Relaxed point defects in GaS (P63/mmc)

Each is one defect in a periodic cell, named by the atoms that it adds and removes. Nearby atoms may have rearranged, and its site needn't be the most stable one. Unless it was free, the lattice is the bulk crystal's, which may come from another functional.

One interstitial B atom (BGa28S28, charge +3), loosely relaxed in r2SCAN+rVV10:
57
Lattice="7.162 6.2024 0 -1.7905 9.3037 0 0 0 15.5072" pbc="T T T"
B 5.377 14.011 0.319
S 5.61 5.055 1.296
S -0.237 8.117 1.322
S 1.776 5.101 1.447
S 3.549 8.204 1.439
S 0.023 1.996 1.49
S 5.357 11.208 1.48
S 1.795 11.344 1.455
Ga 1.785 3.049 2.589
Ga -0.055 6.032 2.578
Ga 5.383 9.166 2.589
Ga 1.946 9.382 2.612
Ga 3.622 12.286 2.572
Ga -0.003 0.039 2.708
Ga 3.316 6.27 2.652
Ga 1.763 3.053 5.025
Ga -0.021 6.163 5.032
Ga 5.368 9.242 5.029
Ga 3.579 12.378 5.024
Ga 3.585 6.132 5.101
Ga 1.733 9.243 5.081
Ga 5.353 15.474 5.144
S -0.01 2.043 6.136
S 1.768 5.123 6.081
S 5.356 5.108 6.135
S -0.014 8.204 6.128
S 3.561 8.225 6.07
S 1.789 11.33 6.056
S 5.36 11.322 6.063
S 0.018 4.249 9.408
S 3.601 4.233 9.405
S 1.803 7.334 9.408
S 5.38 7.346 9.395
S 0.017 10.445 9.396
S 3.594 10.447 9.4
S 5.387 13.535 9.403
Ga 0.017 0.102 10.414
Ga 1.81 3.208 10.467
Ga 0.016 6.313 10.46
Ga 3.603 6.301 10.464
Ga 1.809 9.406 10.462
Ga 5.39 9.416 10.462
Ga 3.607 12.509 10.451
Ga 0.019 0.285 12.86
Ga 1.804 3.217 12.909
Ga 0.16 6.251 12.911
Ga 3.625 6.311 12.898
Ga 1.798 9.399 12.896
Ga 5.381 9.446 12.896
Ga 3.459 12.445 12.903
S 0.011 4.235 14.017
S 3.577 4.253 14.017
S 1.839 7.348 14.014
S 5.385 7.371 13.997
S 3.58 10.432 14.009
S 0.022 10.455 14.004
S 5.385 13.58 14.036

One interstitial B atom (BGa28S28, charge +1), loosely relaxed in r2SCAN+rVV10:
57
Lattice="7.162 6.2024 0 -1.7905 9.3037 0 0 0 15.5072" pbc="T T T"
S -0.002 2.024 1.608
S 1.787 5.17 1.563
S 5.426 5.203 1.609
S -0.045 8.302 1.602
S 3.569 8.278 1.555
S 1.799 11.389 1.556
S 5.377 11.365 1.558
Ga -0.008 6.191 2.65
Ga 3.557 6.224 2.645
Ga 1.795 9.332 2.645
Ga 5.35 9.305 2.649
Ga 3.592 12.384 2.649
Ga 1.799 3.108 2.651
Ga 0.002 0.012 2.816
Ga 1.778 3.097 5.091
Ga -0.009 6.216 5.089
Ga 3.581 6.201 5.088
Ga 1.78 9.31 5.089
Ga 5.368 9.306 5.091
Ga 3.575 12.41 5.091
Ga 7.158 6.207 5.226
S 1.788 5.173 6.141
S 3.578 8.273 6.146
S -0.005 2.099 6.202
S 5.347 5.157 6.197
S 0.025 8.263 6.2
S 1.789 11.375 6.153
S 5.37 11.377 6.152
S 3.587 4.132 9.346
S 5.351 7.246 9.299
S 0.033 10.352 9.302
S 5.38 13.407 9.299
S 0.006 4.133 9.356
S 1.797 7.234 9.355
S 3.592 10.336 9.363
Ga -1.78 9.302 10.266
Ga 1.802 3.097 10.412
Ga 0.007 6.205 10.413
Ga 3.596 6.198 10.41
Ga 1.798 9.306 10.414
Ga 5.386 9.29 10.415
Ga 3.597 12.413 10.411
Ga -1.782 9.307 12.676
Ga 1.784 3.117 12.853
Ga 0.034 6.201 12.856
Ga 3.58 6.176 12.85
Ga 1.814 9.291 12.854
Ga 5.383 9.317 12.855
Ga 3.57 12.398 12.852
S -0.001 4.142 13.946
S 3.575 4.121 13.943
S 1.81 7.235 13.944
S 5.418 7.199 13.897
S -0.047 10.302 13.892
S 3.588 10.338 13.941
S 5.376 13.493 13.893
B 5.345 15.439 15.496

One interstitial B atom (BGa28S28, charge -1), relaxed in r2SCAN+rVV10:
57
Lattice="7.162 6.2024 0 -1.7905 9.3037 0 0 0 15.5072" pbc="T T T"
S -0.001 8.067 1.088
S -0.071 2.163 1.43
S 1.794 11.464 1.5
S 1.804 5.161 1.555
S 5.369 11.393 1.639
S 5.432 5.252 1.723
S 3.458 8.353 1.753
Ga -1.475 9.35 2.369
Ga 1.408 9.356 2.436
Ga 0.05 6.269 2.612
Ga 1.732 2.987 2.693
Ga 3.515 6.21 2.671
Ga 5.37 9.308 2.665
Ga 3.559 12.423 2.665
B -0.098 9.914 3.859
Ga 1.73 3.06 5.085
Ga 3.517 6.224 5.075
Ga 0.047 6.287 5.133
Ga 5.371 9.317 5.084
Ga 3.559 12.434 5.084
Ga 1.4 9.378 5.295
Ga -1.472 9.373 5.362
S 5.439 5.27 6.017
S 3.451 8.37 5.985
S 5.371 11.404 6.109
S 1.804 5.202 6.219
S 1.786 11.479 6.246
S -0.063 2.178 6.32
S -0.002 8.091 6.649
S 0.017 4.136 9.347
S 3.6 4.128 9.33
S 5.393 7.229 9.323
S 0.021 10.331 9.35
S 3.604 10.32 9.323
S 1.832 7.221 9.367
S 5.369 13.422 9.369
Ga 1.816 3.101 10.409
Ga 0.026 6.201 10.414
Ga 3.63 6.185 10.415
Ga -1.775 9.3 10.41
Ga 1.825 9.297 10.411
Ga 5.394 9.292 10.406
Ga 3.582 12.378 10.414
Ga 1.816 3.101 12.847
Ga 0.026 6.201 12.844
Ga 3.63 6.184 12.84
Ga -1.775 9.3 12.845
Ga 1.825 9.297 12.845
Ga 5.394 9.292 12.847
Ga 3.581 12.379 12.842
S 0.016 4.136 13.909
S 3.599 4.128 13.926
S 1.833 7.22 13.889
S 5.393 7.229 13.931
S 0.021 10.329 13.906
S 3.604 10.32 13.931
S 5.367 13.422 13.885

One interstitial B atom (BGa28S28, atomic moments summing to 0.5 μB), loosely relaxed in r2SCAN+rVV10:
57
Lattice="7.162 6.2024 0 -1.7905 9.3037 0 0 0 15.5072" pbc="T T T"
S -0.007 8.047 1.06
S -0.046 2.176 1.452
S 1.777 11.48 1.479
S 1.804 5.18 1.602
S 5.354 11.375 1.618
S 3.451 8.356 1.726
S 5.465 5.254 1.751
Ga -1.457 9.363 2.31
Ga 1.42 9.358 2.343
Ga 0.003 6.268 2.604
Ga 1.752 3.054 2.674
Ga 3.542 6.24 2.679
Ga 5.35 9.307 2.668
Ga 3.56 12.409 2.668
B -0.052 9.727 3.862
Ga 1.751 3.091 5.103
Ga 0.002 6.284 5.13
Ga 3.547 6.251 5.073
Ga 5.355 9.314 5.085
Ga 3.564 12.414 5.089
Ga -1.461 9.374 5.412
Ga 1.416 9.379 5.391
S 5.467 5.265 6
S 3.447 8.37 6.018
S 5.363 11.383 6.132
S 1.801 5.202 6.155
S -0.043 2.177 6.3
S 1.776 11.49 6.276
S -0.011 8.064 6.671
S 0.016 4.142 9.344
S 3.595 4.135 9.328
S 5.387 7.235 9.316
S 3.601 10.323 9.33
S 1.83 7.219 9.375
S 0.015 10.331 9.363
S 5.359 13.425 9.378
Ga 0.002 0 10.414
Ga 1.813 3.109 10.412
Ga 0.02 6.203 10.418
Ga 3.634 6.188 10.418
Ga 1.825 9.295 10.417
Ga 5.399 9.295 10.408
Ga 3.573 12.383 10.416
Ga 1.814 3.108 12.843
Ga 0.02 6.202 12.84
Ga 3.635 6.187 12.839
Ga -1.789 9.303 12.841
Ga 1.826 9.293 12.839
Ga 5.4 9.294 12.845
Ga 3.572 12.382 12.838
S 0.015 4.14 13.91
S 3.595 4.133 13.927
S 1.831 7.217 13.88
S 5.388 7.235 13.938
S 0.016 10.33 13.891
S 3.602 10.323 13.923
S 5.357 13.424 13.875

One interstitial B atom (BGa28S28, charge +2, atomic moments summing to 0.5 μB), loosely relaxed in r2SCAN+rVV10:
57
Lattice="7.162 6.2024 0 -1.7905 9.3037 0 0 0 15.5072" pbc="T T T"
B 5.355 13.97 0.363
S 5.595 4.983 1.402
S -0.233 8.075 1.372
S 0.012 1.96 1.513
S 1.777 5.073 1.476
S 3.568 8.207 1.453
S 5.366 11.196 1.493
S 1.787 11.316 1.467
Ga 3.49 6.179 2.533
Ga 1.785 3.016 2.595
Ga -0.047 6.034 2.591
Ga 5.381 9.173 2.608
Ga 1.866 9.311 2.563
Ga 3.619 12.224 2.602
Ga -1.776 9.306 2.727
Ga 1.78 3.012 5.03
Ga -0.014 6.112 5.035
Ga 3.618 6.095 5.009
Ga 1.739 9.202 5.04
Ga 5.382 9.216 5.043
Ga 3.591 12.305 5.047
Ga 5.375 15.431 5.154
S 3.565 8.174 6.038
S 1.811 5.096 6.056
S 5.361 5.067 6.119
S 0.007 8.16 6.135
S 1.789 11.269 6.077
S 5.378 11.277 6.117
S 0.006 2.006 6.151
S 0.011 4.291 9.413
S 3.598 4.269 9.405
S 1.787 7.37 9.407
S 5.365 7.387 9.365
S 0.013 10.486 9.372
S 3.585 10.495 9.405
S 5.379 13.581 9.405
Ga 0.007 0.165 10.41
Ga 1.806 3.24 10.462
Ga 3.596 6.344 10.452
Ga -0.001 6.356 10.476
Ga 1.796 9.446 10.455
Ga 5.38 9.446 10.453
Ga 3.605 12.557 10.473
Ga 0.006 0.291 12.844
Ga 1.797 3.246 12.903
Ga 0.09 6.305 12.933
Ga 3.609 6.349 12.889
Ga 1.788 9.444 12.892
Ga 5.368 9.468 12.89
Ga 3.504 12.513 12.928
S -0.002 4.264 14
S 3.568 4.292 14.001
S 1.817 7.383 13.994
S 5.372 7.401 13.979
S 0.007 10.488 13.986
S 3.574 10.473 13.994
S 5.367 13.681 14.021
